Relaxed crystal structures

CuGa(SO4)2 (C2/m), relaxed in HSE06:
{"group": "C2/m", "cell": {"a": 8.203, "b": 5.115, "c": 7.929, "beta": 101.51}, "sites": [["Cu", "2a", 0, 0, 0], ["Ga", "2c", 0, 0, 0.5], ["S", "4i", 0.3161, 0, 0.3017], ["O", "4i", 0.2178, 0, 0.1281], ["O", "4i", 0.2164, 0, 0.4358], ["O", "8j", 0.076, 0.2658, 0.6775]]}

ErCuW2O8 (P-1), relaxed in HSE06:
{"group": "P-1", "cell": {"a": 5.022, "b": 6.006, "c": 6.021, "alpha": 109.69, "beta": 91.7, "gamma": 113.54}, "sites": [["Er", "1a", 0, 0, 0], ["Cu", "1f", 0.5, 0, 0.5], ["W", "2i", 0.2459, 0.4828, 0.6707], ["O", "2i", 0.0207, 0.2602, 0.7926], ["O", "2i", 0.0303, 0.6924, 0.6696], ["O", "2i", 0.456, 0.2983, 0.5258], ["O", "2i", 0.4866, 0.2607, 0.0768]]}
